Relaxed structures from a DFT study of these cases:
- (cyclopentadienyl)tris(dimethylamido)hafnium adsorbed on a full inhibitor layer of butanoic acid (bound by nPrCOOH + OH* → C4H7O2* + H2O; 3.4 per nm²) on amorphous SiO2 with 4.1 OH per nm²
- the reaction O-H* + HfCp(NMe2)3 → O-Hf(C5H5)(NMe2)2* + HNMe2 (HfCp(NMe2)3 = (cyclopentadienyl)tris(dimethylamido)hafnium) at a full inhibitor layer of butanoic acid (bound by nPrCOOH + OH* → C4H7O2* + H2O; 3.4 per nm²) on amorphous SiO2 with 4.1 OH per nm²
- the reaction [C4H7O2]* + HfCp(NMe2)3 → NMe2* + [C4H7O2]Hf(C5H5)(NMe2)2 (HfCp(NMe2)3 = (cyclopentadienyl)tris(dimethylamido)hafnium) at a full inhibitor layer of butanoic acid (bound by nPrCOOH + OH* → C4H7O2* + H2O; 3.4 per nm²) on amorphous SiO2 with 4.1 OH per nm²
- (cyclopentadienyl)tris(dimethylamido)hafnium adsorbed on a full inhibitor layer of butanoic acid (bound by nPrCOOH + OH* → C4H7O2* + H2O; 3.4 per nm²), less one molecule per cell, on amorphous SiO2 with 4.1 OH per nm²
- the reaction O-H* + HfCp(NMe2)3 → O-Hf(C5H5)(NMe2)2* + HNMe2 (HfCp(NMe2)3 = (cyclopentadienyl)tris(dimethylamido)hafnium) at a full inhibitor layer of butanoic acid (bound by nPrCOOH + OH* → C4H7O2* + H2O; 3.4 per nm²), less one molecule per cell, on amorphous SiO2 with 4.1 OH per nm²
- the reaction [C4H7O2]* + HfCp(NMe2)3 → NMe2* + [C4H7O2]Hf(C5H5)(NMe2)2 (HfCp(NMe2)3 = (cyclopentadienyl)tris(dimethylamido)hafnium) at a full inhibitor layer of butanoic acid (bound by nPrCOOH + OH* → C4H7O2* + H2O; 3.4 per nm²), less one molecule per cell, on amorphous SiO2 with 4.1 OH per nm²

They can include metastable forms and reference structures, such as a clean host or a free molecule. Learned potentials proposed many of the starting structures, and made any amorphous part.

A slab (C18H41NO63Si29), relaxed in r2SCAN+rVV10 with the first 34 atoms held:
152
Lattice="12.0481 0 0 -0.1842 12.0409 0 0 0 30" pbc="T T F"
H 6.495 8.504 6
H 1.397 2.37 6.221
H 5.891 4.253 6.189
H 11.44 11.547 6.236
O 0.269 11.591 6.618
O 0.771 2.226 6.933
O 8.161 3.645 7.092
H 10.633 4.226 7.212
Si 6.606 3.958 7.436
Si 6.571 8.685 7.449
Si 0.771 0.764 7.654
O 7.192 10.182 7.744
H 2.94 4.14 7.884
Si 9.444 3.98 8.027
O 5.941 2.668 8.148
O 7.549 7.546 8.092
O 5.076 8.57 8.086
O 2.237 0.405 8.21
O 6.488 5.182 8.481
O 9.145 0.083 8.704
O 11.695 0.874 8.784
O 9.067 5.368 8.81
O 3.884 10.753 8.875
O 9.703 2.679 8.951
Si 7.654 6.183 8.968
Si 7.948 10.878 9.001
Si 3.326 0.06 9.346
Si 10.2 1.178 9.301
Si 4.285 9.267 9.312
O 8.806 9.659 9.647
O 2.968 8.441 9.835
O 6.863 11.426 10.101
O 5.329 9.28 10.562
O 2.308 11.819 10.685
Si 3.01 4.302 9.33
O 3.005 5.897 9.473
O 4.467 1.166 9.661
Si 5.357 2.518 9.66
O 4.378 3.75 9.985
O 1.8 3.605 10.152
O 7.304 6.471 10.511
Si 2.854 7.028 10.584
O 6.53 2.633 10.779
O 10.339 1.098 10.902
Si 9.199 9.483 11.215
O 1.413 6.805 11.305
O 11.727 3.288 11.537
O 10.676 10.037 11.479
O 4.135 7.038 11.591
O 9.034 3.179 11.747
Si 1.293 3.324 11.666
O 9.023 7.967 11.731
Si 7.108 11.484 11.717
Si 10.448 2.374 11.908
Si 4.989 8.396 11.925
Si 7.598 2.453 11.982
Si 7.687 7.072 11.951
Si 2.005 0.3 12.129
O 7.92 0.874 12.061
O 8.175 10.356 12.095
O 1.961 1.934 12.213
O 0.321 11.835 12.352
O 6.422 7.938 12.525
O 1.692 4.581 12.649
Si 1.175 6.125 12.762
Si 11.395 10.641 12.794
O 5.889 11.272 12.773
O 4.005 9.249 12.889
O 8.048 5.888 12.974
O 2.755 11.625 13.247
O 0.217 9.378 13.325
O 10.734 1.843 13.388
O 11.705 6.124 13.364
O 7.071 2.832 13.467
O 1.911 7.194 13.759
O 10.351 11.29 13.861
Si 3.36 10.29 13.951
Si 1.114 8.506 14.347
Si 5.903 11.371 14.415
Si 10.284 0.764 14.5
Si 8.522 5.672 14.496
O 9.144 4.2 14.659
O 8.718 1.051 14.825
H 0.867 1.562 14.792
Si 7.354 1.942 14.81
O 6.158 0.857 14.873
Si 11.253 6.538 14.879
O 9.661 6.78 14.909
O 2.251 9.525 14.87
O 7.154 10.439 14.97
O 4.525 10.745 14.959
O 7.143 6.004 15.354
O 0.025 7.861 15.382
H 9.572 3.954 15.506
H 5.03 7.51 15.622
C 0.593 1.221 15.791
N 11.208 1.009 15.886
O 11.647 5.3 15.876
H 9.508 9.851 15.911
H 1.166 0.309 16.018
O 7.274 2.857 16.146
H 8.397 8.554 16.184
C 7.547 10.484 16.272
H 0.908 1.996 16.5
C 8.678 9.543 16.558
C 7.1 5.965 16.7
C 5.13 7.572 16.709
H 5.805 8.407 16.918
C 11.093 4.886 17.049
H 5.094 5.429 16.985
H 3.379 8.804 17.034
O 10.438 3.875 17.076
H 3.056 7.066 17.087
O 7.029 11.224 17.073
H 9.682 0.524 17.234
C 10.762 0.672 17.22
C 5.742 6.274 17.245
C 6.542 2.699 17.304
O 5.358 2.874 17.32
O 8.085 5.706 17.356
C 3.778 7.843 17.355
H 11.058 11.796 17.59
H 10.996 1.485 17.916
H 11.071 6.774 17.948
C 9.087 9.501 18.025
H 10.058 8.999 18.09
C 11.389 5.76 18.223
H 7.756 1.315 18.257
H 0.431 5.825 18.325
H 5.826 6.305 18.332
H 8.313 2.968 18.411
H 3.862 7.858 18.445
H 9.244 10.522 18.377
C 7.419 2.338 18.463
H 7.968 7.752 18.658
C 8.081 8.802 18.931
H 7.106 9.289 18.876
H 9.641 5.234 19.319
H 5.636 4.264 19.541
C 10.714 5.313 19.508
H 5.826 1.805 19.792
C 6.729 2.419 19.816
H 11.062 4.31 19.769
H 8.408 8.84 19.972
C 6.378 3.844 20.222
H 7.26 4.489 20.198
H 10.621 7.285 20.4
H 7.394 1.974 20.562
C 10.983 6.284 20.648
H 0.003 6.361 20.865
H 5.963 3.876 21.23
H 10.479 5.967 21.562

A molecule (C13H24HfN2O2), relaxed in r2SCAN+rVV10:
42
C13H24HfN2O2
C 0.321 4.107 -1.854
C 0.095 3.097 -2.972
C -0.975 2.072 -2.616
C -0.592 1.177 -1.474
O -1.489 0.669 -0.724
O 0.617 0.891 -1.24
H 1.081 4.84 -2.129
H -0.599 4.65 -1.623
H 0.657 3.608 -0.943
H 1.027 2.574 -3.193
H -0.207 3.615 -3.886
H -1.928 2.545 -2.367
H -1.172 1.41 -3.467
Hf -0.012 -0.412 0.534
C 0.173 1.691 1.933
C -0.371 0.701 2.777
C 0.602 -0.317 2.939
C 1.759 0.06 2.214
C 1.49 1.295 1.586
H -0.333 2.581 1.591
H -1.367 0.701 3.191
H 0.49 -1.222 3.517
H 2.671 -0.51 2.131
H 2.154 1.826 0.92
C -2.187 -2.22 -0.08
N -1.523 -1.655 1.086
C -2.22 -2.044 2.287
H -2.236 -3.316 -0.016
H -3.212 -1.84 -0.186
H -1.649 -1.976 -1.001
H -2.245 -3.139 2.394
H -1.741 -1.635 3.175
H -3.266 -1.702 2.277
C 2.436 -1.541 -0.935
N 1.172 -1.858 -0.296
C 1.071 -3.289 -0.091
H 2.513 -2.019 -1.923
H 2.548 -0.468 -1.084
H 3.289 -1.901 -0.338
H 0.143 -3.543 0.417
H 1.907 -3.67 0.517
H 1.105 -3.83 -1.049

A slab (C27H59HfN3O64Si29), relaxed in r2SCAN+rVV10 with the first 34 atoms held:
183
Lattice="12.0481 0 0 -0.1842 12.0409 0 0 0 30" pbc="T T F"
H 6.495 8.504 6
H 1.397 2.37 6.221
H 5.891 4.253 6.189
H 11.44 11.547 6.236
O 0.269 11.591 6.618
O 0.771 2.226 6.933
O 8.161 3.645 7.092
H 10.633 4.226 7.212
Si 6.606 3.958 7.436
Si 6.571 8.685 7.449
Si 0.771 0.764 7.654
O 7.192 10.182 7.744
H 2.94 4.14 7.884
Si 9.444 3.98 8.027
O 5.941 2.668 8.148
O 7.549 7.546 8.092
O 5.076 8.57 8.086
O 2.237 0.405 8.21
O 6.488 5.182 8.481
O 9.145 0.083 8.704
O 11.695 0.874 8.784
O 9.067 5.368 8.81
O 3.884 10.753 8.875
O 9.703 2.679 8.951
Si 7.654 6.183 8.968
Si 7.948 10.878 9.001
Si 3.326 0.06 9.346
Si 10.2 1.178 9.301
Si 4.285 9.267 9.312
O 8.806 9.659 9.647
O 2.968 8.441 9.835
O 6.863 11.426 10.101
O 5.329 9.28 10.562
O 2.308 11.819 10.685
Si 3.016 4.296 9.332
O 3.02 5.892 9.467
O 4.468 1.164 9.657
Si 5.361 2.512 9.662
O 4.383 3.745 9.989
O 1.807 3.599 10.161
O 7.307 6.461 10.513
Si 2.862 7.023 10.576
O 6.532 2.61 10.785
O 10.344 1.102 10.901
Si 9.18 9.483 11.224
O 1.418 6.79 11.285
O 10.654 10.032 11.516
O 11.731 3.282 11.556
O 4.137 7.037 11.589
O 9.03 3.188 11.743
Si 1.299 3.312 11.674
O 9.018 7.964 11.735
Si 7.099 11.501 11.713
Si 10.44 2.379 11.903
Si 4.994 8.393 11.926
Si 7.6 2.447 11.992
Si 7.687 7.062 11.954
Si 1.989 0.284 12.13
O 7.96 0.872 12.068
O 8.134 10.343 12.094
O 1.957 1.922 12.23
O 0.295 11.837 12.343
O 6.424 7.924 12.526
O 1.697 4.572 12.655
Si 1.176 6.119 12.742
O 5.845 11.368 12.736
Si 11.398 10.633 12.819
O 4.037 9.25 12.901
O 8.052 5.88 12.982
O 2.737 11.585 13.226
O 11.697 6.127 13.318
O 0.235 9.382 13.343
O 10.695 1.838 13.392
O 7.069 2.826 13.472
O 1.906 7.177 13.747
O 10.315 11.276 13.869
Si 3.356 10.277 13.959
Si 1.129 8.495 14.36
Si 5.874 11.437 14.38
Si 10.219 0.733 14.459
Si 8.534 5.639 14.496
O 9.148 4.157 14.656
Si 11.28 6.513 14.849
O 7.144 10.496 14.839
O 6.141 0.902 14.903
O 8.711 1.087 14.888
Si 7.344 1.988 14.861
O 9.687 6.719 14.922
O 2.304 9.456 14.883
O 4.513 10.798 14.944
H 2.997 1.507 15.053
H 9.712 3.973 15.441
O 7.161 5.953 15.371
O 0.029 7.836 15.376
H 0.872 2.804 15.51
O 0.729 11.748 15.483
H 4.89 7.077 15.625
H 9.288 9.44 15.564
C 0.442 0.774 15.785
O 11.141 0.983 15.795
H 3.161 3.92 15.783
O 11.734 5.249 15.791
H 8.024 8.297 15.876
C 2.728 1.813 16.067
C 7.429 10.252 16.149
C 1.223 1.991 16.16
O 7.147 2.877 16.189
H 4.541 2.961 16.335
C 8.487 9.205 16.272
C 3.463 3.093 16.434
H 7.901 3.291 16.618
H 3.037 0.998 16.727
C 7.115 5.818 16.717
C 4.911 7.138 16.716
H 2.969 6.207 16.947
H 2.927 7.981 16.943
O 10.489 3.858 16.988
C 11.248 4.797 16.979
H 5.387 8.091 16.976
O 6.84 10.798 17.047
H 5.23 5.033 17.051
H 0.917 2.277 17.173
C 5.739 5.979 17.277
C 3.494 7.11 17.273
H 4.092 10.978 17.261
O 8.111 5.55 17.353
H 3.255 3.381 17.47
H 10.812 10.183 17.451
H 1.446 10.741 17.569
H 9.54 8.033 17.706
C 9.016 8.993 17.679
H 5.406 0.721 17.911
H 11.751 6.588 17.966
C 9.948 10.113 18.12
C 3.588 10.567 18.122
H 9.438 11.079 18.112
H 0.795 5.269 18.24
C 11.772 5.512 18.177
C 2.192 10.427 18.284
H 5.717 2.401 18.353
H 5.83 6.042 18.363
H 3.499 7.128 18.366
H 8.173 8.908 18.371
H 11.698 1.346 18.663
C 5.682 1.373 18.738
H 6.708 1.108 19.037
H 10.318 9.943 19.133
H 1.174 3.165 19.199
H -0.131 11.739 19.168
C 4.222 10.035 19.271
H 9.993 5.444 19.359
H 5.289 10.013 19.44
C 0.105 0.744 19.466
C 11.045 5.171 19.467
C 1.957 9.809 19.535
H 11.067 4.089 19.615
N 1.468 1.138 19.742
N 4.756 1.268 19.851
C 1.53 2.554 20.046
H 0.992 9.58 19.964
Hf 3.151 0.02 20.106
C 3.213 9.563 20.146
H 11.506 0.874 20.35
H 2.551 2.868 20.271
H 5.09 3.258 20.492
H 11.635 6.968 20.529
C 11.673 5.883 20.656
H 0.674 5.603 20.775
C 5.136 2.226 20.876
H 0.895 2.813 20.909
H 3.366 9.112 21.116
H 6.171 2.06 21.212
H 11.153 5.638 21.582
H 4.479 2.156 21.744
N 3.041 0.008 22.141
H 4.83 11.329 22.231
H 1.08 0.683 22.414
C 3.977 11.524 22.89
C 1.911 0.282 22.997
H 3.73 10.583 23.408
H 1.372 11.418 23.516
H 4.503 0.196 23.656
H 2.166 1.017 23.776

A slab (C27H59HfN3O64Si29), relaxed in r2SCAN+rVV10 with the first 34 atoms held:
183
Lattice="12.0481 0 0 -0.1842 12.0409 0 0 0 30" pbc="T T F"
H 6.495 8.504 6
H 1.397 2.37 6.221
H 5.891 4.253 6.189
H 11.44 11.547 6.236
O 0.269 11.591 6.618
O 0.771 2.226 6.933
O 8.161 3.645 7.092
H 10.633 4.226 7.212
Si 6.606 3.958 7.436
Si 6.571 8.685 7.449
Si 0.771 0.764 7.654
O 7.192 10.182 7.744
H 2.94 4.14 7.884
Si 9.444 3.98 8.027
O 5.941 2.668 8.148
O 7.549 7.546 8.092
O 5.076 8.57 8.086
O 2.237 0.405 8.21
O 6.488 5.182 8.481
O 9.145 0.083 8.704
O 11.695 0.874 8.784
O 9.067 5.368 8.81
O 3.884 10.753 8.875
O 9.703 2.679 8.951
Si 7.654 6.183 8.968
Si 7.948 10.878 9.001
Si 3.326 0.06 9.346
Si 10.2 1.178 9.301
Si 4.285 9.267 9.312
O 8.806 9.659 9.647
O 2.968 8.441 9.835
O 6.863 11.426 10.101
O 5.329 9.28 10.562
O 2.308 11.819 10.685
Si 3.011 4.297 9.329
O 3.015 5.893 9.452
O 4.472 1.163 9.659
Si 5.36 2.516 9.664
O 4.377 3.745 9.988
O 1.798 3.606 10.156
O 7.313 6.436 10.53
Si 2.852 7.019 10.567
O 6.527 2.628 10.797
O 10.327 1.097 10.907
Si 9.199 9.467 11.215
O 1.404 6.788 11.265
O 10.683 9.994 11.489
O 11.727 3.269 11.553
O 4.132 7.025 11.575
Si 1.296 3.316 11.671
O 9 7.955 11.727
Si 7.113 11.477 11.71
O 9.033 3.181 11.772
Si 10.444 2.368 11.915
Si 4.964 8.394 11.911
Si 7.595 2.448 12.002
Si 7.656 7.077 11.969
Si 1.991 0.295 12.128
O 7.919 0.867 12.075
O 8.19 10.362 12.091
O 1.962 1.93 12.218
O 0.296 11.834 12.284
O 6.4 7.971 12.515
O 1.675 4.581 12.647
Si 1.157 6.126 12.728
O 5.88 11.251 12.741
Si 11.42 10.626 12.78
O 3.971 9.24 12.861
O 7.946 5.982 13.115
O 2.749 11.605 13.227
O 11.681 6.165 13.305
O 0.258 9.388 13.326
O 10.699 1.85 13.421
O 7.105 2.813 13.504
O 1.92 7.184 13.712
O 10.341 11.261 13.84
Si 3.338 10.276 13.936
Si 1.143 8.49 14.337
Si 10.223 0.703 14.439
Si 5.904 11.301 14.378
Si 8.316 6.126 14.689
O 8.702 1.033 14.847
Si 7.313 1.898 14.84
Si 11.23 6.586 14.824
O 9.686 6.998 14.807
O 6.155 0.775 14.883
O 2.29 9.474 14.884
O 7.205 10.418 14.89
O 4.526 10.701 14.933
O 0.931 0.014 15.21
O 5.633 5.5 15.252
O 8.646 4.757 15.432
O 0.076 7.84 15.376
O 7.198 7.083 15.476
O 11.63 5.257 15.736
C 5.954 6.579 15.688
H 9.273 9.279 15.662
H 7.95 4.15 15.779
O 11.01 0.838 15.901
H 3.177 6.813 15.865
H 5.044 8.457 16.021
C 0.212 0.363 16.113
O 7.187 2.803 16.157
C 7.434 10.204 16.215
C 5.1 7.484 16.521
C 8.84 9.795 16.518
H 9.38 10.751 16.607
H 4.483 1.122 16.723
H 4.368 3.504 16.766
C 3.712 6.936 16.81
H 6.539 2.57 16.945
O 6.576 10.405 17.042
C 11.458 5.303 17.076
H 3.797 5.934 17.237
H 2.298 11.385 17.315
H 11.617 3.23 17.407
H 1.087 4.081 17.447
H 5.655 7.693 17.445
H 2.894 8.863 17.359
H 8.084 0.564 17.473
H 0.955 10.293 17.542
C 0.588 0.326 17.563
O 10.864 6.205 17.614
H 8.783 7.957 17.619
H 11.149 8.86 17.683
C 4.831 1.093 17.761
H 1.049 1.294 17.795
C 4.641 3.481 17.829
C 0.045 4.143 17.784
C 2.94 7.847 17.755
C 8.992 9.011 17.817
H 5.493 0.232 17.862
H 1.915 7.499 17.903
C 1.378 11.24 17.886
N 5.513 2.34 18.12
H 5.154 4.414 18.063
H 8.579 4.471 18.132
H 7.489 5.85 18.148
H 11.726 0.268 18.166
H 9.684 2.54 18.279
H 3.951 0.929 18.398
H 3.71 3.441 18.416
C 10.387 9.16 18.405
C 8.332 0.792 18.497
H 8.245 9.362 18.533
H 3.425 7.893 18.735
H 10.567 10.199 18.697
C 8.065 5.167 18.794
C 9.175 1.843 18.927
C -0.049 4.264 19.298
H 8.824 5.775 19.304
H 10.514 8.531 19.288
C 1.667 11.166 19.377
C 7.853 0.114 19.639
H 10.946 4.345 19.584
H 0.412 5.209 19.599
H 2.402 10.39 19.597
H 6.993 11.312 19.629
Hf 6.863 2.48 19.73
H 1.656 2.991 19.725
N 7.192 4.482 19.731
H 2.244 0.074 19.753
H 0.101 2.159 19.819
H 0.759 10.94 19.941
C 0.61 3.102 20.026
H 5.904 6.138 19.974
C 9.222 1.812 20.344
H 3.883 2.087 20.262
C 6.521 5.451 20.577
C 8.404 0.743 20.781
H 9.779 2.49 20.975
H 0.596 3.256 21.107
H 7.244 6.073 21.124
C 4.232 2.098 21.296
H 5.871 4.954 21.297
N 5.662 2.312 21.354
H 8.223 0.46 21.806
H 3.942 1.141 21.758
H 3.687 2.894 21.825
C 6.137 2.34 22.72
H 7.207 2.557 22.759
H 5.964 1.384 23.237
H 5.624 3.123 23.3

A slab (C27H59HfN3O64Si29), relaxed in r2SCAN+rVV10 with the first 34 atoms held:
183
Lattice="12.0481 0 0 -0.1842 12.0409 0 0 0 30" pbc="T T F"
H 6.495 8.504 6
H 1.397 2.37 6.221
H 5.891 4.253 6.189
H 11.44 11.547 6.236
O 0.269 11.591 6.618
O 0.771 2.226 6.933
O 8.161 3.645 7.092
H 10.633 4.226 7.212
Si 6.606 3.958 7.436
Si 6.571 8.685 7.449
Si 0.771 0.764 7.654
O 7.192 10.182 7.744
H 2.94 4.14 7.884
Si 9.444 3.98 8.027
O 5.941 2.668 8.148
O 7.549 7.546 8.092
O 5.076 8.57 8.086
O 2.237 0.405 8.21
O 6.488 5.182 8.481
O 9.145 0.083 8.704
O 11.695 0.874 8.784
O 9.067 5.368 8.81
O 3.884 10.753 8.875
O 9.703 2.679 8.951
Si 7.654 6.183 8.968
Si 7.948 10.878 9.001
Si 3.326 0.06 9.346
Si 10.2 1.178 9.301
Si 4.285 9.267 9.312
O 8.806 9.659 9.647
O 2.968 8.441 9.835
O 6.863 11.426 10.101
O 5.329 9.28 10.562
O 2.308 11.819 10.685
Si 3.012 4.299 9.33
O 3.015 5.895 9.461
O 4.471 1.163 9.659
Si 5.361 2.515 9.661
O 4.377 3.744 9.988
O 1.798 3.612 10.16
O 7.318 6.432 10.533
Si 2.854 7.022 10.573
O 6.54 2.629 10.774
O 10.35 1.104 10.904
Si 9.192 9.464 11.216
O 1.411 6.795 11.284
O 10.68 9.988 11.488
O 11.731 3.283 11.565
O 4.13 7.034 11.585
Si 1.299 3.323 11.676
O 9.002 7.952 11.729
Si 7.122 11.491 11.709
O 9.044 3.191 11.766
Si 10.45 2.373 11.914
Si 4.972 8.397 11.915
O 7.96 0.874 12.026
Si 7.606 2.449 11.981
Si 7.661 7.068 11.974
Si 1.989 0.299 12.125
O 8.179 10.356 12.094
O 1.96 1.932 12.218
O 0.299 11.827 12.287
O 6.405 7.968 12.515
O 1.687 4.582 12.658
Si 1.171 6.127 12.746
Si 11.428 10.614 12.773
O 5.891 11.314 12.758
O 3.996 9.255 12.875
O 7.953 5.981 13.127
O 2.746 11.613 13.227
O 11.695 6.168 13.325
O 0.274 9.379 13.317
O 10.707 1.841 13.417
O 7.085 2.8 13.463
O 1.936 7.181 13.736
O 10.359 11.242 13.844
Si 3.348 10.292 13.937
Si 1.156 8.493 14.342
Si 10.203 0.688 14.416
Si 5.898 11.372 14.395
Si 8.325 6.127 14.704
O 8.671 0.983 14.772
Si 7.33 1.951 14.849
Si 11.23 6.603 14.833
O 9.691 7.023 14.81
O 6.138 0.833 14.932
O 2.3 9.485 14.887
O 7.181 10.451 14.907
O 4.521 10.747 14.938
O 0.937 0.095 15.272
O 5.593 5.588 15.33
O 0.083 7.856 15.388
O 8.639 4.793 15.487
O 7.211 7.131 15.453
C 5.964 6.676 15.702
H 9.219 9.258 15.662
H 7.981 4.037 15.753
O 11.633 5.289 15.765
H 4.96 8.526 15.847
O 10.957 0.827 15.899
C 0.161 0.393 16.147
O 7.282 2.858 16.128
H 3.214 6.774 16.157
C 7.439 10.293 16.223
H 3.813 2.951 16.532
C 5.142 7.654 16.486
C 8.82 9.799 16.519
H 9.418 10.719 16.612
H 4.189 0.673 16.9
H 6.042 2.236 17.037
C 3.831 7.083 17.005
C 11.442 5.274 17.097
O 6.629 10.601 17.071
H 1.023 3.917 17.217
H 4.921 4.169 17.162
H 5.761 8.046 17.3
H 2.93 9.022 17.327
C 4.373 3.266 17.419
H 2.157 11.332 17.395
H 8.129 0.609 17.497
C 0.475 0.326 17.614
H 11.513 3.248 17.648
H 4.035 6.174 17.58
H 8.663 7.96 17.609
H 0.785 10.277 17.599
H 9.215 3.025 17.733
O 10.772 6.098 17.671
H 11.068 8.733 17.71
N 5.328 2.208 17.808
C 0.105 4.131 17.769
H 7.504 4.745 17.825
C 8.922 9.001 17.816
C 4.671 0.887 17.857
H 0.951 1.277 17.88
C 3.094 8.093 17.874
H 5.404 0.103 18.045
C 1.226 11.212 17.953
H 11.59 0.279 18.182
H 3.669 3.47 18.229
H 2.119 7.716 18.193
C 8.408 1.079 18.426
H 6.619 6.172 18.351
C 10.316 9.076 18.422
H 8.184 9.386 18.525
H 3.92 0.885 18.649
C 9.005 2.359 18.556
C 7.281 5.368 18.698
H 10.551 10.105 18.71
H 3.675 8.332 18.77
H 8.223 5.826 19.031
C 0.376 4.405 19.243
H 1.104 5.22 19.321
H 10.398 8.444 19.308
C 1.492 11.124 19.448
Hf 6.744 2.606 19.51
H 1.781 2.771 19.513
C 8.227 0.544 19.719
H 11.509 4.78 19.705
H 2.197 10.324 19.676
H 2.092 0.02 19.833
N 6.636 4.6 19.756
C 9.186 2.619 19.934
H 7.595 11.627 19.941
H 0.129 2.384 19.989
C 0.881 3.177 19.984
H 0.569 10.928 20
H 4.297 3.327 20.347
H 9.595 3.522 20.362
H 5.534 6.197 20.573
C 8.691 1.502 20.655
H 3.548 1.817 20.897
C 6.268 5.436 20.875
N 5.664 1.861 21.035
H 1.13 3.412 21.021
C 4.367 2.523 21.09
H 7.14 5.971 21.279
H 8.676 1.408 21.73
H 5.834 4.841 21.68
H 4.937 0.068 21.863
H 6.688 0.293 21.979
C 5.732 0.809 22.024
H 4.188 2.98 22.073
H 5.602 1.209 23.039

A slab (C16H36O64Si29), relaxed in r2SCAN+rVV10 with the first 34 atoms held:
145
Lattice="12.0481 0 0 -0.1842 12.0409 0 0 0 30" pbc="T T F"
H 6.495 8.504 6
H 1.397 2.37 6.221
H 5.891 4.253 6.189
H 11.44 11.547 6.235
O 0.269 11.591 6.618
O 0.771 2.226 6.933
O 8.161 3.645 7.092
H 10.633 4.226 7.212
Si 6.606 3.958 7.436
Si 6.571 8.685 7.449
Si 0.771 0.764 7.654
O 7.192 10.182 7.744
H 2.94 4.14 7.884
Si 9.444 3.98 8.027
O 5.941 2.668 8.148
O 7.549 7.546 8.092
O 5.076 8.57 8.086
O 2.237 0.405 8.21
O 6.488 5.182 8.481
O 9.145 0.083 8.704
O 11.695 0.874 8.784
O 9.067 5.368 8.81
O 3.884 10.753 8.875
O 9.703 2.679 8.951
Si 7.654 6.183 8.968
Si 7.948 10.878 9.001
Si 3.326 0.06 9.346
Si 10.2 1.178 9.301
Si 4.285 9.267 9.312
O 8.806 9.659 9.647
O 2.968 8.441 9.835
O 6.863 11.426 10.101
O 5.329 9.28 10.562
O 2.308 11.819 10.685
Si 3.007 4.297 9.331
O 3 5.893 9.464
O 4.471 1.164 9.657
Si 5.357 2.516 9.66
O 4.377 3.747 9.987
O 1.798 3.596 10.155
O 7.304 6.44 10.525
Si 2.846 7.022 10.576
O 6.534 2.622 10.782
O 10.337 1.106 10.907
Si 9.201 9.466 11.214
O 1.408 6.791 11.298
O 10.684 9.991 11.497
O 11.734 3.283 11.57
O 4.134 7.027 11.576
Si 1.306 3.316 11.676
O 9.001 7.951 11.719
Si 7.113 11.474 11.713
O 9.034 3.183 11.772
Si 10.45 2.376 11.917
Si 4.964 8.398 11.913
Si 7.599 2.443 11.985
Si 7.654 7.082 11.959
Si 1.994 0.29 12.132
O 7.932 0.864 12.075
O 8.184 10.353 12.089
O 1.96 1.924 12.22
O 0.302 11.818 12.289
O 6.4 7.969 12.517
O 1.719 4.576 12.646
Si 1.194 6.118 12.765
Si 11.418 10.621 12.794
O 5.887 11.263 12.754
O 3.974 9.246 12.86
O 7.944 5.97 13.09
O 2.766 11.612 13.223
O 0.243 9.376 13.348
O 10.696 1.851 13.422
O 11.74 6.109 13.394
O 7.079 2.81 13.478
O 1.951 7.195 13.732
O 10.318 11.268 13.83
Si 3.352 10.285 13.939
Si 10.223 0.707 14.444
Si 1.158 8.496 14.353
Si 5.914 11.314 14.396
Si 8.414 6.056 14.636
Si 7.309 1.901 14.818
O 9.716 7.015 14.76
O 6.146 0.797 14.888
O 8.712 1.08 14.883
Si 11.261 6.586 14.887
O 2.299 9.491 14.885
O 7.229 10.459 14.907
O 4.542 10.694 14.937
O 8.869 4.646 15.226
O 0.734 12.014 15.151
O 0.111 7.843 15.411
O 7.248 6.865 15.504
H 8.262 4.018 15.671
H 9.229 9.22 15.754
O 11.035 0.84 15.889
O 5.816 5.178 15.873
O 11.522 5.299 15.886
H 5.136 8.238 15.886
C 6.089 6.359 15.958
C 0.259 0.405 16.064
O 7.213 2.864 16.122
H 6.51 3.544 16.105
H 3.281 6.604 16.139
C 7.462 10.3 16.25
C 8.865 9.876 16.547
H 9.459 10.797 16.467
C 5.219 7.398 16.585
H 10.787 3.129 16.819
C 3.853 6.898 17.024
C 10.851 5.221 17.07
O 6.609 10.537 17.065
H 2.542 11.833 17.116
H 3.044 8.894 17.252
H 5.785 7.814 17.429
C 0.738 0.527 17.477
H 1.042 1.574 17.615
C 10.852 3.841 17.644
H 3.974 5.992 17.623
O 10.327 6.189 17.563
H 11.145 8.789 17.614
H 1.39 10.599 17.564
C 3.104 7.962 17.815
C 1.706 11.623 17.789
H 8.678 8.248 17.931
C 9.052 9.274 17.934
H 2.086 7.642 18.047
H 11.938 0.379 18.15
H 11.838 3.685 18.101
H 8.784 3.864 18.196
H 9.562 1.484 18.328
C 10.516 9.285 18.355
H 10.872 10.313 18.476
H 8.447 9.837 18.648
C 9.742 3.618 18.662
H 3.614 8.178 18.757
C 9.714 2.179 19.158
C 2.148 11.724 19.24
H 10.656 8.768 19.306
H 2.97 11.037 19.449
H 2.675 0.693 19.479
H 9.867 4.314 19.495
H 10.653 1.914 19.652
H 8.906 2.023 19.874
H 1.327 11.481 19.921
